Relaxed structures from a DFT study of SiCl4 adsorbed on Si-terminated tetragonal MoSi2(112) precovered with 12.1 O per nm²

They can include metastable forms and reference structures, such as a clean host or a free molecule. Learned potentials proposed many of the starting structures, and made any amorphous part.

A slab (Cl4Mo24O15Si61), relaxed in rev-vdW-DF2 with the first 48 atoms held:
104
Lattice="12.8556 0 0 -3.222 9.6417 0 0 0 27.5" pbc="T T F"
Si 3.178 3.18 6
Si 9.606 3.18 6
Si -0.039 6.394 6
Si 6.389 6.394 6
Si 3.172 9.608 6
Si 9.6 9.608 6
Si 5.609 2.397 6.673
Si 12.036 2.397 6.673
Si 2.392 5.611 6.673
Si 8.82 5.611 6.673
Si -0.825 8.825 6.673
Si 5.603 8.825 6.673
Mo 1.581 1.583 7.321
Mo 8.009 1.583 7.321
Mo 4.793 4.797 7.321
Mo 11.22 4.797 7.321
Mo 1.576 8.011 7.321
Mo 8.004 8.011 7.321
Si 3.982 0.769 7.968
Si 10.41 0.769 7.968
Si 0.765 3.983 7.968
Si 7.193 3.983 7.968
Si 3.977 7.197 7.968
Si 10.404 7.197 7.968
Si 3.196 3.199 8.641
Si 9.624 3.199 8.641
Si -0.02 6.413 8.641
Si 6.407 6.413 8.641
Si 3.191 9.627 8.641
Si 9.619 9.627 8.641
Mo 5.597 2.385 9.289
Mo 12.024 2.385 9.289
Mo 2.38 5.599 9.289
Mo 8.808 5.599 9.289
Mo -0.836 8.813 9.289
Mo 5.591 8.813 9.289
Si 1.57 1.571 9.937
Si 7.997 1.571 9.937
Si 4.781 4.785 9.937
Si 11.209 4.785 9.937
Si 1.564 7.999 9.937
Si 7.992 7.999 9.937
Si 4 0.787 10.609
Si 10.428 0.787 10.609
Si 0.784 4.001 10.609
Si 7.212 4.001 10.609
Si 3.995 7.215 10.609
Si 10.423 7.215 10.609
Mo 3.199 3.193 11.188
Mo 9.613 3.187 11.212
Mo -0.023 6.423 11.194
Mo 6.391 6.414 11.19
Mo 3.189 9.621 11.245
Mo 9.615 9.622 11.222
Si 5.572 8.805 11.946
Si 5.587 2.428 12
Si 12.011 2.378 12.026
Si 2.422 5.56 11.984
Si 8.778 5.615 11.998
Si -0.821 8.803 12.12
Si 1.688 1.675 12.523
Si -1.537 4.866 12.494
Si 4.866 4.909 12.529
Si 8.093 8.045 12.528
Si 1.634 8.085 12.53
Si 8.087 1.641 12.556
Mo 0.824 3.985 13.105
Mo 7.193 4.021 13.112
Mo 10.407 7.181 13.135
Mo 10.411 0.725 13.205
Mo 4.05 0.804 13.206
Mo 3.941 7.247 13.215
Si 6.156 0.553 14.424
Si 5.745 8.72 14.445
Si 10.064 2.69 14.62
Si 2.208 5.81 14.553
Si -2.862 9.058 14.566
O 12.252 0.791 14.66
O 9.079 4.026 14.727
O 0.5 5.522 14.699
O 3.952 2.643 14.849
O 4.039 8.973 14.793
Si -0.031 2.448 14.929
O 5.656 7.063 14.88
Si 5.605 3.201 14.97
Si 2.41 3.353 15.039
Si 6.596 5.619 15.015
Si 9.478 5.73 15.018
Si -0.874 6.497 15.008
Si -0.229 9.107 14.959
O 6.323 1.771 15.552
O 11.38 3.001 15.577
O -1.691 9.539 15.63
O 2.788 4.812 15.767
O 8.022 6.115 15.751
O 0.074 7.692 15.751
O 1.279 2.531 15.982
O 5.762 4.517 16
O 10.838 5.78 16.025
Cl 7.621 8.744 17.435
Cl 8.856 1.765 17.55
Si 10.369 0.777 18.519
Cl 12.004 1.956 18.695
Cl 9.698 0.207 20.348

A slab (Cl4Mo24O15Si61), relaxed in rev-vdW-DF2 with the first 48 atoms held:
104
Lattice="12.8556 0 0 -3.222 9.6417 0 0 0 27.5" pbc="T T F"
Si 3.178 3.18 6
Si 9.606 3.18 6
Si -0.039 6.394 6
Si 6.389 6.394 6
Si 3.172 9.608 6
Si 9.6 9.608 6
Si 5.609 2.397 6.673
Si 12.036 2.397 6.673
Si 2.392 5.611 6.673
Si 8.82 5.611 6.673
Si -0.825 8.825 6.673
Si 5.603 8.825 6.673
Mo 1.581 1.583 7.321
Mo 8.009 1.583 7.321
Mo 4.793 4.797 7.321
Mo 11.22 4.797 7.321
Mo 1.576 8.011 7.321
Mo 8.004 8.011 7.321
Si 3.982 0.769 7.968
Si 10.41 0.769 7.968
Si 0.765 3.983 7.968
Si 7.193 3.983 7.968
Si 3.977 7.197 7.968
Si 10.404 7.197 7.968
Si 3.196 3.199 8.641
Si 9.624 3.199 8.641
Si -0.02 6.413 8.641
Si 6.407 6.413 8.641
Si 3.191 9.627 8.641
Si 9.619 9.627 8.641
Mo 5.597 2.385 9.289
Mo 12.024 2.385 9.289
Mo 2.38 5.599 9.289
Mo 8.808 5.599 9.289
Mo -0.836 8.813 9.289
Mo 5.591 8.813 9.289
Si 1.57 1.571 9.937
Si 7.997 1.571 9.937
Si 4.781 4.785 9.937
Si 11.209 4.785 9.937
Si 1.564 7.999 9.937
Si 7.992 7.999 9.937
Si 4 0.787 10.609
Si 10.428 0.787 10.609
Si 0.784 4.001 10.609
Si 7.212 4.001 10.609
Si 3.995 7.215 10.609
Si 10.423 7.215 10.609
Mo 3.198 3.193 11.188
Mo 9.613 3.188 11.214
Mo -0.023 6.422 11.194
Mo 6.391 6.414 11.19
Mo 3.188 9.621 11.242
Mo 9.615 9.622 11.224
Si 5.573 8.804 11.948
Si 5.587 2.43 12
Si 12.013 2.376 12.026
Si 2.42 5.558 11.987
Si 8.779 5.616 11.997
Si -0.819 8.803 12.115
Si 1.686 1.676 12.525
Si -1.537 4.866 12.496
Si 4.866 4.908 12.53
Si 8.093 8.046 12.528
Si 1.635 8.085 12.528
Si 8.086 1.641 12.553
Mo 0.821 3.983 13.11
Mo 7.193 4.024 13.111
Mo 10.409 7.183 13.132
Mo 10.408 0.724 13.207
Mo 4.049 0.806 13.202
Mo 3.941 7.247 13.211
Si 6.148 0.557 14.419
Si 5.743 8.729 14.463
Si 10.068 2.711 14.59
Si 2.211 5.812 14.558
Si -2.859 9.065 14.552
O 12.243 0.787 14.672
O 9.073 4.037 14.729
O 0.502 5.524 14.702
O 4.03 8.97 14.755
Si -0.041 2.447 14.941
O 3.951 2.641 14.854
O 5.646 7.066 14.882
Si -0.228 9.106 14.949
Si 5.607 3.197 14.97
Si 2.407 3.351 15.045
Si 6.594 5.625 15.015
Si 9.473 5.743 15.02
Si -0.875 6.499 15.007
O 6.331 1.767 15.55
O 11.363 2.994 15.586
O -1.688 9.546 15.617
O 8.016 6.132 15.75
O 2.788 4.811 15.772
O 0.071 7.696 15.752
O 1.271 2.534 15.989
O 5.764 4.515 15.997
O 10.835 5.787 16.023
Cl 5.831 9.478 17.487
Cl 2.782 8.084 17.653
Si 4.593 8.23 18.571
Cl 5.46 6.406 18.678
Cl 4.36 9.043 20.416

A slab (Cl4Mo24O15Si61), relaxed in rev-vdW-DF2 with the first 48 atoms held:
104
Lattice="12.8556 0 0 -3.222 9.6417 0 0 0 27.5" pbc="T T F"
Si 3.178 3.18 6
Si 9.606 3.18 6
Si -0.039 6.394 6
Si 6.389 6.394 6
Si 3.172 9.608 6
Si 9.6 9.608 6
Si 5.609 2.397 6.673
Si 12.036 2.397 6.673
Si 2.392 5.611 6.673
Si 8.82 5.611 6.673
Si -0.825 8.825 6.673
Si 5.603 8.825 6.673
Mo 1.581 1.583 7.321
Mo 8.009 1.583 7.321
Mo 4.793 4.797 7.321
Mo 11.22 4.797 7.321
Mo 1.576 8.011 7.321
Mo 8.004 8.011 7.321
Si 3.982 0.769 7.968
Si 10.41 0.769 7.968
Si 0.765 3.983 7.968
Si 7.193 3.983 7.968
Si 3.977 7.197 7.968
Si 10.404 7.197 7.968
Si 3.196 3.199 8.641
Si 9.624 3.199 8.641
Si -0.02 6.413 8.641
Si 6.407 6.413 8.641
Si 3.191 9.627 8.641
Si 9.619 9.627 8.641
Mo 5.597 2.385 9.289
Mo 12.024 2.385 9.289
Mo 2.38 5.599 9.289
Mo 8.808 5.599 9.289
Mo -0.836 8.813 9.289
Mo 5.591 8.813 9.289
Si 1.57 1.571 9.937
Si 7.997 1.571 9.937
Si 4.781 4.785 9.937
Si 11.209 4.785 9.937
Si 1.564 7.999 9.937
Si 7.992 7.999 9.937
Si 4 0.787 10.609
Si 10.428 0.787 10.609
Si 0.784 4.001 10.609
Si 7.212 4.001 10.609
Si 3.995 7.215 10.609
Si 10.423 7.215 10.609
Mo 3.198 3.195 11.186
Mo 9.611 3.182 11.217
Mo -0.022 6.423 11.196
Mo 6.39 6.414 11.188
Mo 9.613 9.622 11.221
Mo 3.191 9.622 11.256
Si 5.583 8.801 11.941
Si 5.576 2.44 11.991
Si 12.015 2.377 12.023
Si 2.422 5.561 11.984
Si 8.776 5.613 11.991
Si -0.817 8.806 12.136
Si 1.69 1.677 12.524
Si -1.539 4.862 12.494
Si 4.869 4.909 12.53
Si 8.096 8.042 12.529
Si 1.631 8.092 12.543
Si 8.091 1.627 12.572
Mo 0.822 3.987 13.107
Mo 7.2 4.019 13.112
Mo 10.406 7.171 13.12
Mo 10.423 0.72 13.21
Mo 4.054 0.817 13.209
Mo 3.943 7.25 13.213
Si 6.241 0.612 14.317
Si 5.75 8.718 14.44
Si -2.807 9.061 14.535
Si 10.088 2.703 14.602
Si 2.208 5.821 14.551
O 12.282 0.778 14.658
O 9.094 4.03 14.732
O 0.502 5.534 14.691
O 3.959 2.656 14.839
O 4.048 8.978 14.773
Si -0.023 2.44 14.935
O 5.659 7.062 14.879
Si 5.611 3.209 14.968
Si 2.414 3.361 15.03
Si 6.604 5.622 15.017
Si 9.484 5.739 15.018
Si -0.87 6.521 14.994
Si -0.129 9.185 15.09
O 6.359 1.786 15.511
O 11.386 2.981 15.595
O -1.663 9.539 15.623
O 8.027 6.125 15.749
O 2.787 4.82 15.764
O 0.09 7.694 15.754
O 1.296 2.523 15.979
O 5.764 4.523 16.001
O 10.848 5.798 16.017
Cl 4.072 0.663 17.631
Cl 0.932 0.412 18.819
Cl 2.606 3.312 18.984
Si 2.735 1.295 19.083
Cl 3.519 0.732 20.873

A slab (Cl4Mo24O15Si61), relaxed in rev-vdW-DF2 with the first 48 atoms held:
104
Lattice="12.8556 0 0 -3.222 9.6417 0 0 0 27.5" pbc="T T F"
Si 3.178 3.18 6
Si 9.606 3.18 6
Si -0.039 6.394 6
Si 6.389 6.394 6
Si 3.172 9.608 6
Si 9.6 9.608 6
Si 5.609 2.397 6.673
Si 12.036 2.397 6.673
Si 2.392 5.611 6.673
Si 8.82 5.611 6.673
Si -0.825 8.825 6.673
Si 5.603 8.825 6.673
Mo 1.581 1.583 7.321
Mo 8.009 1.583 7.321
Mo 4.793 4.797 7.321
Mo 11.22 4.797 7.321
Mo 1.576 8.011 7.321
Mo 8.004 8.011 7.321
Si 3.982 0.769 7.968
Si 10.41 0.769 7.968
Si 0.765 3.983 7.968
Si 7.193 3.983 7.968
Si 3.977 7.197 7.968
Si 10.404 7.197 7.968
Si 3.196 3.199 8.641
Si 9.624 3.199 8.641
Si -0.02 6.413 8.641
Si 6.407 6.413 8.641
Si 3.191 9.627 8.641
Si 9.619 9.627 8.641
Mo 5.597 2.385 9.289
Mo 12.024 2.385 9.289
Mo 2.38 5.599 9.289
Mo 8.808 5.599 9.289
Mo -0.836 8.813 9.289
Mo 5.591 8.813 9.289
Si 1.57 1.571 9.937
Si 7.997 1.571 9.937
Si 4.781 4.785 9.937
Si 11.209 4.785 9.937
Si 1.564 7.999 9.937
Si 7.992 7.999 9.937
Si 4 0.787 10.609
Si 10.428 0.787 10.609
Si 0.784 4.001 10.609
Si 7.212 4.001 10.609
Si 3.995 7.215 10.609
Si 10.423 7.215 10.609
Mo 3.199 3.193 11.188
Mo 9.613 3.187 11.213
Mo -0.023 6.422 11.194
Mo 6.39 6.415 11.19
Mo 3.189 9.621 11.243
Mo 9.615 9.622 11.223
Si 5.572 8.806 11.945
Si 5.589 2.429 11.999
Si 12.012 2.376 12.025
Si 2.421 5.557 11.986
Si 8.778 5.615 11.997
Si -0.819 8.803 12.12
Si 1.688 1.675 12.523
Si -1.538 4.866 12.495
Si 4.867 4.908 12.53
Si 8.093 8.045 12.528
Si 1.635 8.085 12.529
Si 8.087 1.641 12.554
Mo 0.82 3.981 13.107
Mo 7.194 4.022 13.113
Mo 10.407 7.181 13.13
Mo 10.41 0.725 13.212
Mo 4.052 0.806 13.204
Mo 3.94 7.247 13.213
Si 6.151 0.555 14.429
Si 5.741 8.717 14.44
Si 10.073 2.709 14.6
Si 2.211 5.816 14.555
Si -2.853 9.063 14.553
O 12.25 0.786 14.668
O 9.078 4.034 14.729
O 0.505 5.524 14.697
O 3.955 2.635 14.846
O 4.034 8.972 14.782
Si -0.037 2.446 14.942
O 5.649 7.062 14.881
Si 5.609 3.2 14.975
Si 2.409 3.34 15.029
Si 6.594 5.622 15.02
Si 9.474 5.741 15.02
Si -0.873 6.498 15.002
Si -0.218 9.115 14.96
O 6.331 1.77 15.555
O 11.371 2.995 15.592
O -1.684 9.546 15.619
O 8.018 6.13 15.748
O 0.073 7.695 15.74
O 2.796 4.799 15.75
O 1.278 2.53 15.985
O 5.76 4.518 16.001
O 10.837 5.784 16.02
Cl 3.043 7.525 17.547
Cl 0.582 5.388 18.309
Si 2.398 6.104 18.879
Cl 3.758 4.601 18.988
Cl 2.223 6.993 20.704
